Relaxed structures from a DFT study of interstitial F at the Σ5 (310)[001] symmetric tilt grain boundary in CsCl-type RuAl

They can include metastable forms and reference structures, such as a clean host or a free molecule. Learned potentials proposed many of the starting structures, and made any amorphous part.

A slab (Al78FRu78, net moment 4.2 μB), relaxed in r2SCAN with the first 24 atoms held:
157
Lattice="8.9491 0 0 0 9.4332 0 0 0 37.64" pbc="T T F"
Al 0.002 8.624 17.707
Al 2.985 8.624 17.707
Al 5.968 8.624 17.707
Ru 1.493 3.805 18.046
Ru 4.476 3.805 18.046
Ru 7.459 3.805 18.046
Al 0.002 1.776 18.647
Al 2.985 1.776 18.647
Al 5.968 1.776 18.647
Ru 0.002 6.536 18.913
Ru 2.985 6.536 18.913
Ru 5.968 6.536 18.913
Ru 1.493 8.679 19.827
Ru 4.476 8.679 19.827
Ru 7.459 8.679 19.827
Al 0.002 4.094 20.071
Al 2.985 4.094 20.071
Al 5.968 4.094 20.071
Ru 1.493 5.921 20.908
Ru 4.476 5.921 20.908
Ru 7.459 5.921 20.908
Al 0.002 0.979 21.171
Al 2.985 0.979 21.171
Al 5.968 0.979 21.171
Ru 0.004 2.754 6.495
Ru 2.987 2.755 6.495
Ru 5.97 2.754 6.495
Ru 1.495 0.965 7.483
Ru 4.479 0.965 7.483
Ru 7.462 0.965 7.483
Al 0.002 5.384 7.596
Al 2.985 5.384 7.596
Al 5.968 5.384 7.596
Ru 1.494 3.553 8.397
Ru 4.477 3.553 8.397
Ru 7.46 3.553 8.397
Al 0.003 8.408 8.424
Al 2.986 8.408 8.424
Al 5.969 8.408 8.424
Ru 1.495 6.486 9.229
Ru 4.478 6.486 9.229
Ru 7.461 6.486 9.228
Al 0.003 1.701 9.443
Al 2.986 1.701 9.443
Al 5.969 1.701 9.443
Al 0.002 4.644 10.338
Al 2.985 4.644 10.338
Al 5.968 4.644 10.338
Ru 1.494 9.275 10.314
Ru 4.477 9.275 10.314
Ru 7.46 9.275 10.314
Ru 1.494 2.733 11.223
Ru 4.477 2.733 11.223
Ru 7.46 2.733 11.223
Al 0.002 7.401 11.211
Al 2.986 7.401 11.211
Al 5.969 7.401 11.211
Al 0.002 0.842 12.195
Al 2.985 0.842 12.195
Al 5.968 0.842 12.195
Ru 1.494 5.556 12.201
Ru 4.476 5.556 12.201
Ru 7.46 5.556 12.201
Al 0.002 3.638 13.1
Al 2.985 3.638 13.1
Al 5.968 3.638 13.101
Ru 1.494 8.38 13.116
Ru 4.477 8.38 13.116
Ru 7.46 8.38 13.116
Ru 1.493 1.782 14.085
Ru 4.476 1.782 14.085
Ru 7.459 1.782 14.085
Al 0.002 6.535 14.093
Al 2.985 6.535 14.093
Al 5.968 6.535 14.093
Ru 1.493 4.602 14.955
Ru 4.476 4.602 14.955
Ru 7.459 4.602 14.955
Al 0.002 9.306 14.993
Al 2.985 9.306 14.993
Al 5.968 9.306 14.993
Al 0.002 2.809 15.983
Al 2.985 2.809 15.983
Al 5.968 2.809 15.983
Ru 1.493 7.44 16.048
Ru 4.476 7.44 16.048
Ru 7.459 7.44 16.048
Al 0.002 5.479 16.721
Al 2.984 5.479 16.721
Al 5.968 5.479 16.721
Ru 1.494 0.942 16.872
Ru 4.476 0.942 16.872
Ru 7.46 0.942 16.872
Ru 1.493 2.96 21.761
Ru 4.476 2.959 21.756
Ru 7.459 2.959 21.756
Al 0.002 7.744 21.859
Al 2.984 7.744 21.859
Al 5.968 7.744 21.858
Al -0.001 4.817 22.833
Al 2.987 4.817 22.833
Al 5.968 4.82 22.826
Ru 1.493 0.104 22.897
Ru 4.476 0.104 22.896
Ru 7.459 0.104 22.896
Ru 1.493 6.715 23.72
Ru 4.477 6.717 23.72
Ru 7.458 6.717 23.72
Al 2.99 2.024 23.755
Al 5.968 2.021 23.754
Al 8.946 2.024 23.755
Ru 1.493 3.868 24.692
Ru 4.486 3.869 24.691
Ru 7.45 3.869 24.691
Al 0 8.561 24.753
Al 2.986 8.561 24.754
Al 5.968 8.562 24.752
Ru 1.494 1.039 25.646
Al 2.997 5.782 25.6
Al 5.968 5.784 25.606
Al 8.94 5.782 25.601
Ru 4.484 1.039 25.662
Ru 7.453 1.039 25.661
Al 3.015 2.923 26.572
Al 5.968 2.896 26.622
Al 8.923 2.922 26.573
Ru 1.493 7.632 26.597
Ru 4.485 7.645 26.615
Ru 7.452 7.646 26.615
Ru 1.494 4.81 27.44
Al 3.006 0.089 27.546
Al 8.933 0.09 27.546
Ru 4.489 4.809 27.466
Ru 7.449 4.809 27.466
Al 5.969 0.102 27.575
Ru 1.496 1.997 28.438
Al 3.016 6.637 28.451
Al 8.921 6.637 28.452
Al 5.97 6.68 28.482
Ru 4.447 2.007 28.609
Ru 7.492 2.007 28.608
Al 0.022 3.892 29.31
Al 2.967 3.893 29.309
Al 5.97 3.878 29.335
Ru 1.495 8.498 29.392
Ru 4.452 8.589 29.541
Ru 7.489 8.591 29.543
Al 5.969 0.955 30.211
Al 0.141 0.971 30.272
Al 2.851 0.969 30.272
Ru 1.495 5.662 30.316
Ru 4.479 5.66 30.335
Ru 7.461 5.66 30.337
Al 0.023 7.435 31.123
Al 2.967 7.435 31.123
Al 5.97 7.444 31.133
F 1.5 1.387 31.566

A slab (Al78FRu78, net moment 4.2 μB), relaxed in r2SCAN with the first 24 atoms held:
157
Lattice="8.9491 0 0 0 9.4332 0 0 0 37.64" pbc="T T F"
Al 0.002 8.624 17.707
Al 2.985 8.624 17.707
Al 5.968 8.624 17.707
Ru 1.493 3.805 18.046
Ru 4.476 3.805 18.046
Ru 7.459 3.805 18.046
Al 0.002 1.776 18.647
Al 2.985 1.776 18.647
Al 5.968 1.776 18.647
Ru 0.002 6.536 18.913
Ru 2.985 6.536 18.913
Ru 5.968 6.536 18.913
Ru 1.493 8.679 19.827
Ru 4.476 8.679 19.827
Ru 7.459 8.679 19.827
Al 0.002 4.094 20.071
Al 2.985 4.094 20.071
Al 5.968 4.094 20.071
Ru 1.493 5.921 20.908
Ru 4.476 5.921 20.908
Ru 7.459 5.921 20.908
Al 0.002 0.979 21.171
Al 2.985 0.979 21.171
Al 5.968 0.979 21.171
Ru 0.004 2.754 6.495
Ru 2.987 2.754 6.495
Ru 5.97 2.754 6.495
Ru 1.496 0.965 7.483
Ru 4.478 0.965 7.483
Ru 7.462 0.965 7.483
Al 0.002 5.383 7.596
Al 2.985 5.383 7.596
Al 5.968 5.384 7.596
Ru 1.494 3.552 8.397
Ru 4.477 3.552 8.397
Ru 7.46 3.552 8.397
Al 0.003 8.408 8.424
Al 2.986 8.408 8.424
Al 5.969 8.408 8.424
Ru 1.495 6.485 9.229
Ru 4.478 6.485 9.228
Ru 7.461 6.485 9.228
Al 0.003 1.701 9.443
Al 2.986 1.701 9.443
Al 5.969 1.701 9.443
Al 0.002 4.644 10.338
Al 2.985 4.644 10.338
Al 5.968 4.644 10.338
Ru 1.494 9.275 10.314
Ru 4.477 9.275 10.314
Ru 7.46 9.275 10.314
Ru 1.494 2.732 11.223
Ru 4.477 2.732 11.223
Ru 7.46 2.732 11.223
Al 0.003 7.4 11.211
Al 2.985 7.4 11.211
Al 5.969 7.4 11.211
Al 0.002 0.842 12.195
Al 2.985 0.842 12.195
Al 5.968 0.842 12.195
Ru 1.494 5.555 12.201
Ru 4.477 5.555 12.2
Ru 7.46 5.555 12.201
Al 0.002 3.637 13.101
Al 2.985 3.637 13.101
Al 5.968 3.637 13.101
Ru 1.494 8.379 13.116
Ru 4.477 8.379 13.116
Ru 7.46 8.379 13.116
Ru 1.493 1.782 14.085
Ru 4.476 1.782 14.085
Ru 7.459 1.782 14.085
Al 0.002 6.535 14.093
Al 2.985 6.535 14.093
Al 5.968 6.535 14.093
Ru 1.493 4.601 14.955
Ru 4.476 4.601 14.955
Ru 7.459 4.601 14.955
Al 0.002 9.305 14.993
Al 2.985 9.305 14.993
Al 5.968 9.305 14.993
Al 0.002 2.809 15.983
Al 2.985 2.809 15.983
Al 5.968 2.809 15.983
Ru 1.493 7.44 16.048
Ru 4.476 7.44 16.048
Ru 7.459 7.44 16.048
Al 0.001 5.479 16.721
Al 2.985 5.479 16.721
Al 5.968 5.479 16.721
Ru 1.493 0.942 16.872
Ru 4.476 0.942 16.872
Ru 7.46 0.942 16.872
Ru 1.493 2.959 21.758
Ru 4.476 2.96 21.758
Ru 7.46 2.96 21.758
Al 0.002 7.744 21.859
Al 2.984 7.744 21.859
Al 5.967 7.743 21.86
Al 0.003 4.817 22.832
Al 2.983 4.817 22.831
Al 5.968 4.819 22.832
Ru 1.493 0.104 22.896
Ru 4.476 0.105 22.894
Ru 7.458 0.104 22.894
Al 5.968 2.027 23.75
Ru 1.493 6.715 23.722
Ru 4.474 6.715 23.721
Ru 7.46 6.715 23.721
Al 0.002 2.023 23.756
Al 2.984 2.023 23.757
Ru 1.493 3.873 24.7
Ru 4.475 3.87 24.691
Ru 7.461 3.87 24.691
Al 5.968 8.56 24.748
Al 2.989 8.564 24.752
Al 8.947 8.563 24.752
Al 0 5.779 25.61
Al 2.987 5.779 25.611
Al 5.968 5.778 25.604
Ru 1.494 1.04 25.656
Ru 4.485 1.041 25.654
Ru 7.452 1.041 25.654
Al 2.991 2.915 26.59
Al 5.969 2.917 26.588
Al 8.946 2.915 26.59
Ru 1.494 7.639 26.594
Ru 4.485 7.638 26.612
Ru 7.451 7.638 26.612
Al 3.009 0.1 27.528
Al 8.93 0.099 27.528
Ru 1.494 4.816 27.471
Ru 4.489 4.809 27.47
Ru 7.449 4.81 27.47
Al 5.968 0.068 27.568
Al 3.011 6.665 28.449
Al 8.926 6.667 28.448
Ru 1.495 2.022 28.543
Ru 4.496 2.002 28.549
Ru 7.443 2 28.547
Al 5.969 6.661 28.496
Al 3.032 3.864 29.323
Al 8.905 3.863 29.321
Al 5.97 3.921 29.375
Ru 1.496 8.548 29.401
Ru 7.48 8.545 29.548
Ru 4.458 8.545 29.55
Al 0.018 0.936 30.156
Al 2.971 0.937 30.157
Al 5.969 0.929 30.189
Ru 1.493 5.62 30.22
Ru 4.429 5.701 30.373
Ru 7.512 5.701 30.374
Al 5.97 7.429 31.175
Al 0.126 7.479 31.209
Al 2.863 7.475 31.21
F 1.494 7.72 32.527

A slab (Al78FRu78, net moment 1.6 μB), relaxed in r2SCAN with the first 24 atoms held:
157
Lattice="8.9491 0 0 0 9.4332 0 0 0 37.64" pbc="T T F"
Al 0.002 8.624 17.707
Al 2.985 8.624 17.707
Al 5.968 8.624 17.707
Ru 1.493 3.805 18.046
Ru 4.476 3.805 18.046
Ru 7.459 3.805 18.046
Al 0.002 1.776 18.647
Al 2.985 1.776 18.647
Al 5.968 1.776 18.647
Ru 0.002 6.536 18.913
Ru 2.985 6.536 18.913
Ru 5.968 6.536 18.913
Ru 1.493 8.679 19.827
Ru 4.476 8.679 19.827
Ru 7.459 8.679 19.827
Al 0.002 4.094 20.071
Al 2.985 4.094 20.071
Al 5.968 4.094 20.071
Ru 1.493 5.921 20.908
Ru 4.476 5.921 20.908
Ru 7.459 5.921 20.908
Al 0.002 0.979 21.171
Al 2.985 0.979 21.171
Al 5.968 0.979 21.171
Ru 0.031 2.723 6.491
Ru 2.958 2.723 6.491
Ru 5.969 2.742 6.477
Ru 1.495 0.939 7.481
Ru 4.484 0.948 7.491
Ru 7.456 0.949 7.491
Al 2.993 5.394 7.608
Al 5.968 5.387 7.608
Al 8.944 5.394 7.607
Ru 1.494 3.559 8.378
Ru 4.477 3.552 8.383
Ru 7.46 3.552 8.383
Al 2.992 8.402 8.437
Al 5.968 8.405 8.428
Al 8.945 8.401 8.437
Ru 1.494 6.485 9.234
Ru 4.48 6.486 9.237
Ru 7.458 6.486 9.236
Al 0 1.7 9.434
Al 2.988 1.7 9.434
Al 5.969 1.702 9.437
Al 0 4.639 10.336
Al 2.988 4.639 10.335
Al 5.968 4.637 10.334
Ru 1.494 9.275 10.316
Ru 4.479 9.275 10.321
Ru 7.459 9.275 10.32
Ru 1.494 2.732 11.214
Ru 4.476 2.731 11.219
Ru 7.46 2.731 11.219
Al 0.002 7.401 11.216
Al 2.985 7.401 11.216
Al 5.968 7.4 11.218
Al 0.003 0.843 12.194
Al 2.984 0.843 12.194
Al 5.968 0.843 12.197
Ru 1.493 5.554 12.198
Ru 4.477 5.553 12.2
Ru 7.459 5.553 12.2
Al 0.003 3.636 13.097
Al 2.984 3.636 13.097
Al 5.968 3.636 13.098
Ru 1.493 8.379 13.117
Ru 4.476 8.38 13.118
Ru 7.46 8.38 13.118
Ru 1.493 1.783 14.084
Ru 4.475 1.783 14.085
Ru 7.46 1.783 14.085
Al 0.002 6.534 14.092
Al 2.984 6.534 14.092
Al 5.968 6.534 14.092
Ru 1.493 4.601 14.954
Ru 4.476 4.601 14.954
Ru 7.459 4.601 14.954
Al 0.002 9.306 14.994
Al 2.984 9.306 14.994
Al 5.968 9.306 14.994
Al 0.002 2.809 15.983
Al 2.985 2.808 15.983
Al 5.968 2.808 15.983
Ru 1.493 7.439 16.048
Ru 4.476 7.439 16.049
Ru 7.459 7.439 16.049
Al 0.001 5.479 16.72
Al 2.984 5.479 16.72
Al 5.967 5.479 16.72
Ru 1.493 0.942 16.872
Ru 4.476 0.942 16.872
Ru 7.46 0.942 16.872
Ru 1.493 2.96 21.758
Ru 4.476 2.96 21.758
Ru 7.459 2.96 21.758
Al 0.001 7.744 21.859
Al 2.985 7.744 21.859
Al 5.968 7.744 21.859
Al 0.001 4.817 22.832
Al 2.985 4.818 22.832
Al 5.969 4.818 22.832
Ru 1.493 0.104 22.896
Ru 4.476 0.105 22.896
Ru 7.459 0.105 22.896
Ru 1.492 6.716 23.72
Ru 4.476 6.716 23.72
Ru 7.459 6.716 23.72
Al 0.002 2.025 23.754
Al 2.985 2.026 23.753
Al 5.968 2.025 23.754
Ru 1.493 3.871 24.694
Ru 4.477 3.871 24.694
Ru 7.46 3.87 24.697
Al 0.001 8.563 24.752
Al 2.985 8.562 24.751
Al 5.969 8.563 24.752
Al 0.001 5.783 25.606
Al 2.985 5.782 25.603
Al 5.97 5.783 25.606
Ru 1.497 1.041 25.653
Ru 4.473 1.041 25.653
Ru 7.46 1.044 25.653
Al 0.009 2.912 26.595
Al 2.986 2.915 26.592
Al 5.963 2.912 26.595
Ru 1.496 7.642 26.606
Ru 4.474 7.642 26.606
Ru 7.46 7.641 26.61
Al 0.007 0.094 27.538
Al 5.965 0.094 27.538
Ru 1.494 4.812 27.46
Ru 4.478 4.812 27.46
Ru 7.46 4.809 27.466
Al 2.986 0.102 27.567
Ru 7.461 2.011 28.54
Al 0.006 6.657 28.462
Al 2.986 6.654 28.459
Al 5.966 6.657 28.462
Ru 1.51 2.005 28.558
Ru 4.463 2.005 28.559
Al 0.008 3.885 29.331
Al 2.986 3.892 29.327
Al 5.965 3.886 29.33
Ru 1.508 8.567 29.486
Ru 4.466 8.566 29.485
Ru 7.462 8.554 29.48
Al 0.005 0.942 30.163
Al 5.968 0.941 30.163
Ru 1.495 5.668 30.331
Ru 4.479 5.668 30.33
Ru 7.462 5.677 30.338
Al 2.987 1.008 30.399
Al 0.016 7.46 31.124
Al 2.987 7.451 31.126
Al 5.957 7.459 31.124
F 2.987 1.488 32.014

A slab (Al78FRu78, net moment 1.6 μB), relaxed in r2SCAN with the first 24 atoms held:
157
Lattice="8.9491 0 0 0 9.4332 0 0 0 37.64" pbc="T T F"
Al 0.002 8.624 17.707
Al 2.985 8.624 17.707
Al 5.968 8.624 17.707
Ru 1.493 3.805 18.046
Ru 4.476 3.805 18.046
Ru 7.459 3.805 18.046
Al 0.002 1.776 18.647
Al 2.985 1.776 18.647
Al 5.968 1.776 18.647
Ru 0.002 6.536 18.913
Ru 2.985 6.536 18.913
Ru 5.968 6.536 18.913
Ru 1.493 8.679 19.827
Ru 4.476 8.679 19.827
Ru 7.459 8.679 19.827
Al 0.002 4.094 20.071
Al 2.985 4.094 20.071
Al 5.968 4.094 20.071
Ru 1.493 5.921 20.908
Ru 4.476 5.921 20.908
Ru 7.459 5.921 20.908
Al 0.002 0.979 21.171
Al 2.985 0.979 21.171
Al 5.968 0.979 21.171
Ru 0.031 2.724 6.491
Ru 2.958 2.724 6.491
Ru 5.969 2.743 6.477
Ru 1.495 0.94 7.481
Ru 4.483 0.949 7.49
Ru 7.456 0.95 7.49
Al 2.992 5.395 7.608
Al 5.968 5.388 7.608
Al 8.944 5.395 7.607
Ru 1.494 3.56 8.378
Ru 4.477 3.553 8.383
Ru 7.46 3.553 8.383
Al 2.992 8.402 8.436
Al 5.968 8.406 8.428
Al 8.945 8.402 8.437
Ru 1.494 6.485 9.233
Ru 4.48 6.487 9.236
Ru 7.458 6.487 9.236
Al 0 1.7 9.434
Al 2.988 1.7 9.434
Al 5.968 1.702 9.436
Al -0.001 4.64 10.335
Al 2.987 4.64 10.335
Al 5.968 4.638 10.334
Ru 1.494 9.276 10.315
Ru 4.478 9.276 10.32
Ru 7.459 9.276 10.32
Ru 1.493 2.732 11.214
Ru 4.476 2.732 11.219
Ru 7.46 2.732 11.219
Al 0.002 7.401 11.216
Al 2.985 7.401 11.216
Al 5.968 7.401 11.218
Al 0.003 0.844 12.194
Al 2.984 0.844 12.194
Al 5.968 0.844 12.197
Ru 1.493 5.555 12.198
Ru 4.476 5.554 12.2
Ru 7.459 5.554 12.2
Al 0.002 3.637 13.097
Al 2.984 3.636 13.097
Al 5.968 3.636 13.098
Ru 1.493 8.38 13.117
Ru 4.476 8.38 13.118
Ru 7.46 8.38 13.118
Ru 1.493 1.783 14.084
Ru 4.475 1.783 14.085
Ru 7.46 1.783 14.085
Al 0.002 6.534 14.092
Al 2.984 6.534 14.092
Al 5.968 6.535 14.092
Ru 1.493 4.601 14.954
Ru 4.476 4.601 14.954
Ru 7.459 4.601 14.954
Al 0.002 9.306 14.993
Al 2.984 9.306 14.993
Al 5.968 9.306 14.993
Al 0.002 2.809 15.983
Al 2.985 2.809 15.983
Al 5.968 2.809 15.983
Ru 1.493 7.439 16.048
Ru 4.476 7.439 16.048
Ru 7.459 7.439 16.048
Al 0.001 5.479 16.72
Al 2.984 5.479 16.72
Al 5.967 5.479 16.72
Ru 1.493 0.942 16.872
Ru 4.476 0.942 16.872
Ru 7.46 0.942 16.872
Ru 1.493 2.959 21.759
Ru 4.476 2.96 21.759
Ru 7.459 2.959 21.758
Al 0.001 7.744 21.859
Al 2.985 7.743 21.86
Al 5.967 7.744 21.859
Al 0.001 4.817 22.832
Al 2.985 4.817 22.833
Al 5.968 4.817 22.832
Ru 1.493 0.104 22.895
Ru 4.476 0.104 22.895
Ru 7.459 0.105 22.894
Ru 1.492 6.714 23.721
Ru 4.476 6.715 23.721
Ru 7.459 6.714 23.719
Al 0.001 2.023 23.755
Al 2.985 2.025 23.754
Al 5.969 2.023 23.755
Ru 1.492 3.871 24.696
Ru 4.478 3.871 24.697
Ru 7.459 3.869 24.694
Al -0.001 8.562 24.749
Al 2.985 8.562 24.749
Al 5.97 8.562 24.75
Al 2.985 5.782 25.605
Al 5.972 5.779 25.608
Al 8.948 5.779 25.608
Ru 1.494 1.04 25.653
Ru 4.477 1.04 25.654
Ru 7.46 1.04 25.657
Al 2.986 2.912 26.588
Al 5.973 2.912 26.595
Al 8.948 2.912 26.595
Ru 1.492 7.64 26.602
Ru 4.478 7.639 26.602
Ru 7.46 7.639 26.608
Al 0.006 0.091 27.543
Al 2.986 0.088 27.541
Al 5.966 0.09 27.543
Ru 1.496 4.812 27.463
Ru 4.476 4.812 27.463
Ru 7.46 4.805 27.474
Ru 1.494 2.007 28.543
Ru 4.479 2.007 28.544
Al 0.004 6.652 28.458
Al 2.986 6.673 28.461
Al 5.968 6.652 28.458
Ru 7.461 2.014 28.568
Al 0.018 3.895 29.347
Al 2.986 3.88 29.319
Al 5.954 3.895 29.348
Ru 1.504 8.542 29.504
Ru 4.469 8.542 29.505
Ru 7.461 8.547 29.472
Al 0.013 0.926 30.173
Al 2.986 0.937 30.169
Al 5.96 0.926 30.173
Ru 1.529 5.691 30.32
Ru 4.444 5.691 30.318
Ru 7.462 5.664 30.341
Al 5.977 7.441 31.123
Al 8.945 7.442 31.123
Al 2.986 7.537 31.341
F 2.987 7.97 32.964
